Relaxed point defects in Ca2NBr (R-3m)

Each is one defect in a periodic cell, named by the atoms that it adds and removes. Nearby atoms may have rearranged, and its site needn't be the most stable one. Unless it was free, the lattice is the bulk crystal's, which may come from another functional.

Ca in place of one N atom (Br12Ca25N11, charge -3, atomic moments summing to 0.7 μB), relaxed in r2SCAN:
48
Lattice="-7.4021 2.1368 -6.8606 -1.8505 -7.4788 -6.8606 -9.2526 1.0684 6.8606" pbc="T T T"
Br -9.254 -5.342 -13.632
N -9.24 -3.23 -10.319
Ca -9.255 -5.344 -9.084
Ca -5.583 -5.318 -9.14
Ca -7.4 -2.172 -9.14
Ca -11.058 -2.117 -9.112
Br -11.119 -4.254 -7.001
Br -7.384 -4.262 -7.005
Br -9.227 -1 -6.944
Br -14.786 -4.286 -6.778
Br -3.776 -4.253 -6.827
Br -5.575 -1.139 -6.832
Br -12.854 -1.017 -6.823
Ca -7.175 -6.548 -4.799
Ca -9.255 -2.946 -4.796
Ca -12.899 -3.27 -4.692
Ca -16.637 -3.196 -4.685
Ca -3.669 -6.432 -4.639
Ca -5.636 -3.256 -4.644
Ca -11.083 0.008 -4.612
Ca -7.405 0.037 -4.639
N -13.073 -5.343 -3.465
Ca -9.267 -5.345 -3.461
N -14.797 -2.132 -3.481
N -11.147 -2.062 -3.459
N -3.701 -2.133 -3.462
N -7.339 -2.029 -3.451
N -12.91 0.997 -3.467
N -5.564 1.092 -3.461
N -5.427 -5.345 -3.442
N -9.248 1.073 -3.426
Ca -12.961 -1.068 -2.301
Ca -5.517 -1.037 -2.251
Ca -1.766 -1.019 -2.263
Ca -9.233 -1.142 -2.223
Ca -11.158 2.192 -2.22
Ca -11.323 -4.127 -2.11
Ca -7.166 -4.135 -2.087
Ca -14.791 1.884 -2.117
Br -11.201 -0.058 -0.087
Br -7.394 -0.033 -0.142
Br -3.63 -0.014 -0.089
Br -9.262 -3.172 0.089
Ca -9.496 0.926 2.031
Ca -11.135 -2.168 2.199
Ca -7.429 -2.061 2.168
Ca -12.994 1.058 2.194
N -9.316 -1.171 3.399

Ca in place of one N atom (Br12Ca25N11, charge +2, atomic moments summing to 0.3 μB), relaxed in r2SCAN:
48
Lattice="-7.4021 2.1368 -6.8606 -1.8505 -7.4788 -6.8606 -9.2526 1.0684 6.8606" pbc="T T T"
Ca -11.088 -4.317 -11.46
N -9.254 -3.25 -10.253
Ca -5.547 -5.356 -9.07
Ca -9.228 -5.368 -9.032
Ca -11.073 -2.156 -9.03
Ca -7.389 -2.188 -9.045
Br -11.114 -4.309 -6.951
Br -14.827 -4.287 -6.873
Br -7.347 -4.299 -6.9
Br -9.222 -0.986 -6.92
Br -12.887 -1.055 -6.838
Br -5.551 -1.087 -6.839
Br -7.384 2.126 -6.795
Br -3.822 -4.232 -6.725
Ca -8.803 -2.85 -4.84
Ca -7.272 -6.485 -4.731
Ca -13.171 -3.107 -4.726
Ca -16.674 -3.218 -4.625
Ca -5.457 -3.191 -4.589
Ca -11.048 -0.027 -4.637
Ca -7.297 0.087 -4.615
Ca -10.814 -4.45 -4.188
N -12.79 -5.337 -3.473
N -11.032 -2.272 -3.466
N -5.565 -5.35 -3.403
N -14.785 -2.154 -3.422
N -7.265 -2.091 -3.422
N -3.618 -2.129 -3.415
N -12.935 1.033 -3.43
N -9.226 1.02 -3.416
N -5.464 1.078 -3.42
Ca -12.968 -1.07 -2.226
Ca -9.185 -1.102 -2.211
Ca -1.771 -1.065 -2.228
Ca -5.448 -1.047 -2.185
Ca -14.8 2.02 -2.184
Ca -11.104 2.112 -2.201
Ca -7.272 -4.205 -2.136
Ca -11.266 -4.112 -1.676
Br -11.182 -0.098 -0.111
Br -7.339 -0.074 -0.079
Br -3.618 -0.01 -0.015
Br -9.206 -3.173 0.111
Ca -9.362 0.491 1.938
Ca -7.351 -2.176 2.214
Ca -12.911 1.053 2.196
Ca -11.132 -2.261 2.259
N -9.21 -1.17 3.428

Ca in place of one N atom (Br12Ca25N11, charge +4, atomic moments summing to 0.3 μB), loosely relaxed in r2SCAN:
48
Lattice="-7.4021 2.1368 -6.8606 -1.8505 -7.4788 -6.8606 -9.2526 1.0684 6.8606" pbc="T T T"
Ca -11.08 -4.325 -11.478
N -9.256 -3.265 -10.281
Ca -7.408 -2.209 -9.068
Ca -11.061 -2.147 -9.061
Ca -9.241 -5.354 -9.045
Ca -5.607 -5.325 -9.041
Br -11.149 -4.289 -7.011
Br -9.232 -0.928 -6.991
Br -14.842 -4.292 -6.922
Br -7.455 -4.295 -6.786
Br -3.858 -4.244 -6.765
Br -5.591 -1.118 -6.84
Br -12.879 -1.028 -6.837
Ca -8.793 -2.605 -4.851
Ca -13.151 -3.149 -4.761
Ca -7.186 -6.524 -4.73
Ca -16.661 -3.213 -4.66
Ca -11.049 -0.024 -4.653
Ca -5.459 -3.178 -4.599
Ca -7.261 0.142 -4.613
Ca -10.682 -4.485 -4.339
N -12.616 -5.346 -3.545
N -10.919 -2.391 -3.509
N -3.598 -2.101 -3.458
N -5.581 -5.351 -3.413
N -14.762 -2.186 -3.433
N -7.251 -2.086 -3.36
N -12.948 1.027 -3.442
N -9.23 0.989 -3.445
N -5.449 1.098 -3.422
Ca -13.001 -1.082 -2.251
Ca -9.161 -1.066 -2.166
Ca -1.78 -1.064 -2.239
Ca -5.434 -1.021 -2.176
Ca -14.802 1.908 -2.161
Ca -11.109 2.1 -2.2
Ca -7.189 -4.176 -2.11
Ca -11.341 -4.114 -1.759
Br -11.241 -0.127 -0.169
Br -11.061 -6.402 -0.018
Br -9.211 -3.2 0.001
Br -3.615 0.005 -0.028
Br -7.371 0.019 0.057
Ca -9.544 0.421 1.928
Ca -11.147 -2.305 2.226
Ca -7.364 -2.198 2.171
Ca -12.949 1.049 2.168
N -9.196 -1.187 3.415

Ca in place of one N atom (Br12Ca25N11, charge -2, atomic moments summing to 0.4 μB), loosely relaxed in r2SCAN:
48
Lattice="-7.4021 2.1368 -6.8606 -1.8505 -7.4788 -6.8606 -9.2526 1.0684 6.8606" pbc="T T T"
Br -9.235 -5.327 -13.677
Ca -11.015 -4.292 -11.485
N -9.22 -3.248 -10.3
Ca -9.238 -5.328 -9.092
Ca -5.57 -5.319 -9.1
Ca -7.399 -2.165 -9.1
Ca -11.068 -2.134 -9.071
Br -11.104 -4.262 -6.974
Br -7.392 -4.267 -6.972
Br -3.738 -4.288 -6.86
Br -12.942 -1.063 -6.859
Br -5.587 -1.087 -6.86
Br -9.236 -1.012 -6.89
Br -14.765 -4.279 -6.793
Ca -9.282 -5.364 -5.041
Ca -16.603 -3.175 -4.664
Ca -6.971 -6.613 -4.589
Ca -12.874 -3.261 -4.632
Ca -5.622 -3.247 -4.62
Ca -9.209 -2.736 -4.574
Ca -11.12 -0.009 -4.6
Ca -7.366 0.09 -4.624
N -13.155 -5.407 -3.418
N -5.343 -5.376 -3.395
N -3.721 -2.152 -3.425
N -14.797 -2.127 -3.439
N -11.134 -2.018 -3.381
N -7.327 -1.939 -3.395
N -12.869 0.984 -3.387
N -9.254 1.063 -3.424
N -5.572 1.124 -3.437
Ca -11.117 -4.243 -2.241
Ca -7.35 -4.239 -2.228
Ca -12.98 -1.083 -2.22
Ca -1.89 -1.091 -2.167
Ca -5.529 -1.037 -2.212
Ca -14.787 2.108 -2.243
Ca -9.248 -1.033 -2.134
Ca -11.074 2.126 -2.145
Br -7.38 0.018 -0.107
Br -11.198 -0.051 -0.032
Br -3.642 -0.012 -0.036
Br -9.239 -3.174 0.072
Ca -11.16 -2.236 2.229
Ca -7.411 -2.043 2.225
Ca -9.709 0.8 2.246
Ca -13.068 1.065 2.233
N -9.408 -1.214 3.446

Ca in place of one Br atom (Br11Ca25N12, charge +3), relaxed in r2SCAN:
48
Lattice="-7.4021 2.1368 -6.8606 -1.8505 -7.4788 -6.8606 -9.2526 1.0684 6.8606" pbc="T T T"
N -9.271 -3.153 -10.293
Ca -9.285 -5.325 -9.2
Ca -11.122 -2.134 -9.051
Ca -5.444 -5.246 -9.027
Ca -7.422 -2.014 -9.005
Br -14.879 -4.27 -6.893
Br -11.108 -4.25 -6.889
Br -7.417 -4.242 -6.923
Br -12.963 -1.095 -6.857
Br -9.165 -0.873 -6.862
Ca -6.444 1.553 -6.126
Ca -7.375 -6.387 -4.743
Ca -9.274 -3.271 -4.661
Ca -12.929 -3.172 -4.675
Ca -11.11 0.011 -4.68
Ca -3.798 -6.355 -4.604
Ca -5.571 -3.243 -4.641
Ca -16.513 -2.841 -4.449
Ca -7.652 -0.323 -4.435
N -5.798 1.203 -4.058
N -9.283 -5.364 -3.46
N -12.938 1.084 -3.514
N -13.015 -5.303 -3.427
N -5.559 -5.347 -3.445
N -11.093 -2.143 -3.446
N -3.763 -2.099 -3.425
N -9.29 1.057 -3.437
N -7.423 -2.238 -3.31
N -14.731 -2.067 -3.338
Ca -11.123 -4.236 -2.303
Ca -1.926 -1.053 -2.306
Ca -7.429 -4.339 -2.211
Ca -5.575 -1.214 -2.154
Ca -12.916 -1.027 -2.22
Ca -11.11 2.123 -2.224
Ca -9.355 -1.14 -2.101
Br -7.405 0.001 -0.069
Br -3.625 0.028 -0.067
Br -9.357 -3.379 0.006
Br -12.909 -3.258 0.005
Br -14.83 0.031 -0.018
Br -11.133 0.003 0.016
Ca -11.143 -2.117 2.208
Ca -7.363 -2.104 2.161
Ca -12.968 1.08 2.191
Ca -9.279 1.079 2.167
N -9.263 -1.048 3.424
Ca -7.314 -0.03 4.439

Ca in place of one Br atom (Br11Ca25N12, charge -1, atomic moments summing to 0.8 μB), relaxed in r2SCAN:
48
Lattice="-7.4021 2.1368 -6.8606 -1.8505 -7.4788 -6.8606 -9.2526 1.0684 6.8606" pbc="T T T"
Ca -11.035 -4.314 -11.478
N -9.265 -3.164 -10.083
Ca -9.291 -5.362 -8.959
Ca -5.517 -5.377 -8.998
Ca -11.116 -2.126 -9.039
Ca -7.416 -2.078 -9.022
Br -14.809 -4.287 -6.924
Ca -17.683 -4.025 -6.881
Br -12.983 -1.099 -6.873
Br -11.152 -4.278 -6.847
Br -7.384 -4.243 -6.836
Br -9.248 -1.031 -6.839
Ca -7.358 -6.404 -4.719
Ca -13.019 -3.195 -4.68
Ca -9.242 -3.18 -4.69
Ca -11.087 -0.003 -4.667
Ca -5.539 -3.192 -4.639
Ca -7.41 0.049 -4.552
Ca -16.697 -3.229 -4.356
N -13.021 -5.316 -3.547
N -9.239 -5.336 -3.531
N -11.125 -2.138 -3.489
N -12.946 1.037 -3.523
N -5.557 -5.344 -3.445
N -14.794 -2.132 -3.38
N -7.411 -2.149 -3.418
N -3.718 -2.143 -3.43
N -9.301 1.034 -3.329
N -5.523 1.036 -3.188
Ca -11.175 -4.278 -2.385
Ca -7.407 -4.287 -2.287
Ca -12.958 -1.065 -2.251
Ca -9.283 -1.1 -2.215
Ca -5.543 -1.092 -2.155
Ca -1.804 -1.04 -2.233
Ca -11.127 2.126 -2.248
Br -9.312 -3.324 -0.057
Br -12.952 -3.191 -0.006
Br -7.444 -0.055 0.014
Br -11.156 -0.028 -0.019
Br -3.689 -0.015 0.021
Br -14.847 0.134 -0.024
Ca -7.429 -2.226 2.143
Ca -9.315 1.04 2.149
Ca -11.134 -2.198 2.229
Ca -13.032 1.086 2.247
N -9.259 -1.151 3.268
Ca -7.412 -0.071 4.38

Ca in place of one Br atom (Br11Ca25N12, charge -3), relaxed in r2SCAN:
48
Lattice="-7.4021 2.1368 -6.8606 -1.8505 -7.4788 -6.8606 -9.2526 1.0684 6.8606" pbc="T T T"
Ca -11.108 -4.357 -11.404
N -9.248 -3.172 -10.149
Ca -9.25 -5.366 -9.033
Ca -5.482 -5.401 -9.047
Ca -11.102 -2.124 -9.044
Ca -7.393 -2.11 -9.035
Br -11.16 -4.289 -6.875
Br -7.352 -4.292 -6.857
Br -15.012 -4.247 -6.869
Br -12.976 -1.095 -6.873
Br -9.254 -1.079 -6.857
Ca -7.372 -6.444 -4.679
Ca -13.006 -3.221 -4.716
Ca -9.225 -3.201 -4.724
Ca -5.551 -3.232 -4.635
Ca -11.092 -0.003 -4.647
Ca -7.408 0.042 -4.629
Ca -16.641 -3.257 -4.425
N -13.024 -5.324 -3.618
N -9.213 -5.337 -3.571
N -11.108 -2.128 -3.511
N -12.969 1.047 -3.467
N -5.559 -5.364 -3.39
N -7.396 -2.161 -3.431
N -3.712 -2.166 -3.434
N -14.772 -2.147 -3.378
N -9.326 1.027 -3.305
N -5.5 1.004 -3.252
Ca -11.118 -4.27 -2.457
Ca -7.42 -4.288 -2.271
Ca -12.934 -1.079 -2.252
Ca -9.261 -1.077 -2.234
Ca -5.536 -1.088 -2.182
Ca -1.805 -1.052 -2.235
Ca -11.155 2.12 -2.183
Ca -10.698 -5.589 0.016
Br -12.845 -3.323 0.008
Br -9.231 -3.161 -0.037
Br -14.769 -0.054 -0.009
Br -11.154 -0.049 -0.008
Br -7.417 -0.034 0.009
Br -3.674 -0.034 0.035
Ca -7.405 -2.186 2.203
Ca -13.018 1.049 2.229
Ca -9.299 1.03 2.172
Ca -11.109 -2.206 2.254
N -9.248 -1.154 3.335
Ca -7.456 -0.015 4.531

Ca in place of one Br atom (Br11Ca25N12, charge +2, atomic moments summing to 0.2 μB), loosely relaxed in r2SCAN:
48
Lattice="-7.4021 2.1368 -6.8606 -1.8505 -7.4788 -6.8606 -9.2526 1.0684 6.8606" pbc="T T T"
N -9.267 -3.144 -10.282
Ca -9.284 -5.326 -9.198
Ca -11.114 -2.139 -9.064
Ca -5.461 -5.251 -9.038
Ca -7.433 -2.019 -9.013
Br -14.834 -4.267 -6.9
Br -11.118 -4.26 -6.89
Br -7.421 -4.249 -6.925
Br -12.964 -1.097 -6.862
Br -5.57 -1.07 -6.884
Br -9.222 -0.969 -6.849
Ca -7.377 -6.384 -4.744
Ca -3.746 -6.375 -4.667
Ca -9.289 -3.266 -4.655
Ca -11.119 -0.002 -4.666
Ca -12.921 -3.179 -4.65
Ca -5.565 -3.245 -4.64
Ca -16.54 -2.85 -4.47
Ca -7.652 -0.291 -4.456
N -5.777 1.197 -4
N -9.272 -5.355 -3.492
N -5.547 -5.351 -3.464
N -12.946 1.087 -3.51
N -13.018 -5.301 -3.44
N -11.096 -2.162 -3.421
N -3.758 -2.095 -3.404
N -9.298 1.047 -3.427
N -7.425 -2.225 -3.325
N -14.747 -2.068 -3.343
Ca -11.127 -4.326 -2.221
Ca -7.428 -4.333 -2.23
Ca -5.576 -1.194 -2.162
Ca -12.916 -1.029 -2.223
Ca -1.855 -1.013 -2.231
Ca -11.105 2.13 -2.247
Ca -9.359 -1.13 -2.105
Br -7.411 0.013 -0.072
Br -3.689 0.022 -0.065
Br -9.314 -3.296 0.016
Br -12.938 -3.197 0.004
Br -11.142 0.023 0.012
Ca -15.632 2.593 0.688
Ca -11.15 -2.092 2.223
Ca -7.371 -2.101 2.162
Ca -12.958 1.07 2.218
Ca -9.284 1.081 2.156
N -9.262 -1.061 3.391
Ca -7.362 0 4.435

Ca in place of one Br atom (Br11Ca25N12, charge -2, atomic moments summing to 0.4 μB), loosely relaxed in r2SCAN:
48
Lattice="-7.4021 2.1368 -6.8606 -1.8505 -7.4788 -6.8606 -9.2526 1.0684 6.8606" pbc="T T T"
Ca -11.091 -4.317 -11.4
N -9.264 -3.166 -10.066
Ca -9.264 -5.372 -8.993
Ca -5.47 -5.41 -9.033
Ca -11.119 -2.119 -9.02
Ca -7.395 -2.11 -9.019
Br -14.963 -4.252 -6.911
Br -11.155 -4.282 -6.863
Br -7.349 -4.291 -6.84
Br -9.234 -1.041 -6.839
Ca -7.386 -6.438 -4.684
Ca -13.02 -3.202 -4.72
Ca -9.224 -3.197 -4.726
Ca -11.089 0.016 -4.655
Ca -5.539 -3.221 -4.628
Ca -7.38 0.078 -4.649
Ca -16.668 -3.257 -4.391
N -13.02 -5.318 -3.647
N -9.23 -5.344 -3.561
N -11.107 -2.121 -3.525
N -12.954 1.043 -3.464
N -5.577 -5.36 -3.398
N -7.41 -2.162 -3.446
N -3.717 -2.158 -3.42
N -14.772 -2.146 -3.384
N -9.323 1.034 -3.315
N -5.505 1.015 -3.229
Ca -11.157 -4.272 -2.482
Ca -7.428 -4.29 -2.278
Ca -12.936 -1.09 -2.243
Ca -9.254 -1.081 -2.247
Ca -5.552 -1.091 -2.183
Ca -1.793 -1.035 -2.231
Ca -11.142 2.113 -2.185
Ca -10.647 -5.689 -0.029
Br -12.851 -3.308 0.007
Br -9.239 -3.186 -0.049
Br -5.581 -3.227 -0.006
Br -14.755 -0.074 -0.011
Br -11.136 -0.046 -0.02
Br -7.426 -0.04 0.008
Br -3.696 -0.036 0.038
Ca -9.296 1.014 2.146
Ca -7.402 -2.187 2.2
Ca -13.019 1.06 2.217
Ca -11.123 -2.217 2.261
N -9.249 -1.16 3.304
Ca -7.453 -0.057 4.535

Br in place of one N atom (Br24Ca46N22, charge +2), relaxed in r2SCAN:
92
Lattice="-11.1031 2.1368 -6.8606 -9.2526 -9.6156 0 -11.1031 4.2736 6.8606" pbc="T T T"
Ca -20.347 -3.232 -4.666
Ca -16.643 -3.219 -4.658
Ca -11.107 0.004 -4.655
Ca -22.183 -6.418 -4.646
Ca -18.509 -6.412 -4.647
Ca -12.966 -3.187 -4.644
Ca -14.795 -0.012 -4.646
N -24.039 -5.345 -3.425
N -20.349 -5.349 -3.427
N -16.653 -5.345 -3.431
N -12.958 -5.324 -3.416
N -18.5 -2.154 -3.447
N -22.206 -2.138 -3.439
N -14.804 -2.132 -3.432
N -11.108 -2.13 -3.435
N -16.657 1.069 -3.434
N -12.95 1.067 -3.429
N -9.255 1.069 -3.433
N -5.548 1.068 -3.428
Ca -16.663 -7.466 -2.217
Ca -12.999 -7.418 -2.205
Ca -25.837 -4.28 -2.21
Ca -22.189 -4.289 -2.215
Ca -18.492 -4.29 -2.22
Ca -14.814 -4.258 -2.204
Ca -11.111 -4.248 -2.195
Ca -24.074 -1.133 -2.222
Ca -20.322 -1.122 -2.249
Ca -16.656 -1.093 -2.226
Ca -12.948 -1.066 -2.214
Ca -9.275 -1.061 -2.217
Ca -5.608 -1.066 -2.238
Ca -18.472 2.109 -2.178
Ca -14.781 2.127 -2.206
Ca -11.098 2.132 -2.208
Br -7.346 -0.04 -0.05
Br -24.032 3.223 -0.07
Br -20.375 3.217 -0.066
Br -14.818 -6.407 0.009
Br -11.108 -6.414 -0.003
Br -7.387 -6.416 -0.005
Br -27.68 -3.162 0.045
Br -24.035 -3.209 0.006
Br -16.678 -3.208 0.009
Br -12.968 -3.199 0.004
Br -9.245 -3.203 0.002
Br -5.538 -3.209 -0.01
Br -20.352 -3.133 -0.043
Br -22.211 -0.068 0.043
Br -25.885 0.002 -0.009
Br -18.527 0.001 -0.004
Br -14.884 -0.047 -0.046
Br -3.758 0.041 0.048
Br -16.653 3.205 0.001
Br -18.529 -6.425 0.067
Br -11.107 0.019 0.063
Br -12.934 3.195 0.065
Ca -20.354 -4.988 2.107
Ca -13.255 0.896 2.089
Ca -8.949 0.892 2.101
Ca -12.933 -5.36 2.189
Ca -16.634 -5.334 2.184
Ca -14.83 -2.189 2.205
Ca -11.101 -2.179 2.166
Ca -7.356 -2.196 2.204
Ca -25.905 -2.111 2.224
Ca -22.239 -2.083 2.247
Ca -18.489 -2.073 2.222
Ca -20.372 1.084 2.214
Ca -16.724 1.074 2.209
Ca -5.494 1.065 2.237
Ca -18.527 4.284 2.205
Ca -14.837 4.301 2.179
N -22.208 -4.266 3.438
N -18.503 -4.267 3.441
N -14.812 -4.288 3.432
N -20.356 -1.067 3.437
N -16.646 -1.055 3.428
N -12.956 -1.076 3.419
N -9.25 -1.075 3.422
N -18.521 2.14 3.425
N -14.806 2.138 3.42
Br -11.103 2.137 3.431
N -7.399 2.135 3.44
Ca -20.358 -3.164 4.693
Ca -16.628 -3.154 4.655
Ca -18.524 0.018 4.67
Ca -14.824 -0.009 4.675
Ca -18.204 -6.239 4.77
Ca -11.104 -0.353 4.753
Ca -13.257 3.384 4.759
Br -11.097 4.257 6.797

One Br vacancy (Br22Ca46N23, charge -1), relaxed in r2SCAN:
91
Lattice="-11.1031 2.1368 -6.8606 -9.2526 -9.6156 0 -11.1031 4.2736 6.8606" pbc="T T T"
Ca -22.136 -6.45 -4.744
Ca -18.572 -6.448 -4.742
Ca -20.357 -3.207 -4.653
Ca -16.654 -3.21 -4.654
Ca -12.944 -3.203 -4.65
Ca -14.802 0.002 -4.654
Ca -11.098 0.079 -4.743
N -24.06 -5.339 -3.449
N -20.354 -5.332 -3.429
N -16.648 -5.337 -3.448
N -12.951 -5.341 -3.426
N -22.205 -2.134 -3.435
N -18.504 -2.134 -3.438
N -14.802 -2.135 -3.438
N -11.103 -2.14 -3.448
N -16.654 1.066 -3.434
N -12.959 1.065 -3.433
N -9.245 1.068 -3.43
N -5.551 1.068 -3.43
Ca -16.671 -7.466 -2.24
Ca -12.956 -7.479 -2.211
Ca -25.908 -4.277 -2.212
Ca -22.209 -4.297 -2.241
Ca -18.502 -4.293 -2.24
Ca -14.803 -4.271 -2.223
Ca -11.098 -4.274 -2.213
Ca -24.056 -1.075 -2.215
Ca -20.352 -1.075 -2.217
Ca -16.648 -1.07 -2.219
Ca -12.931 -1.057 -2.24
Ca -9.272 -1.055 -2.24
Ca -5.554 -1.068 -2.211
Ca -18.502 2.141 -2.208
Ca -14.782 2.147 -2.242
Ca -11.103 2.137 -2.237
Br -18.506 -6.408 0
Br -14.82 -6.401 -0.003
Br -11.12 -6.38 -0.001
Br -7.391 -6.384 -0.001
Br -27.729 -3.205 0.002
Br -24.036 -3.211 0.004
Br -20.353 -3.21 -0.002
Br -16.658 -3.208 0.001
Br -12.962 -3.189 -0.002
Br -9.255 -3.189 0.002
Br -5.56 -3.202 0.001
Br -25.899 -0.003 -0.001
Br -22.203 -0.015 -0.002
Br -18.496 -0.016 0.002
Br -14.8 0.003 -0.001
Br -11.105 0.004 0.003
Br -7.422 0.006 -0.004
Br -3.73 0 -0.002
Br -24.068 3.18 0.001
Br -20.338 3.175 0
Br -16.638 3.195 0.002
Br -12.953 3.202 0.001
Ca -16.676 -5.352 2.242
Ca -20.355 -5.342 2.237
Ca -12.956 -5.346 2.208
Ca -22.185 -2.15 2.24
Ca -25.904 -2.138 2.211
Ca -18.527 -2.147 2.24
Ca -14.811 -2.135 2.219
Ca -11.107 -2.13 2.217
Ca -7.402 -2.13 2.215
Ca -20.36 1.068 2.213
Ca -16.656 1.066 2.223
Ca -12.957 1.088 2.24
Ca -9.25 1.091 2.241
Ca -5.55 1.071 2.212
Ca -18.502 4.274 2.211
Ca -14.787 4.261 2.239
N -22.214 -4.273 3.43
N -18.5 -4.27 3.433
N -14.805 -4.271 3.434
N -20.355 -1.065 3.448
N -16.656 -1.07 3.438
N -12.954 -1.071 3.438
N -9.253 -1.071 3.435
N -18.507 2.136 3.426
N -14.81 2.132 3.448
N -11.105 2.127 3.429
N -7.398 2.133 3.449
Ca -18.514 -0.001 4.65
Ca -20.36 -3.285 4.743
Ca -16.657 -3.207 4.653
Ca -14.804 0.005 4.654
Ca -11.101 0.002 4.653
Ca -12.887 3.243 4.742
Ca -9.322 3.245 4.744
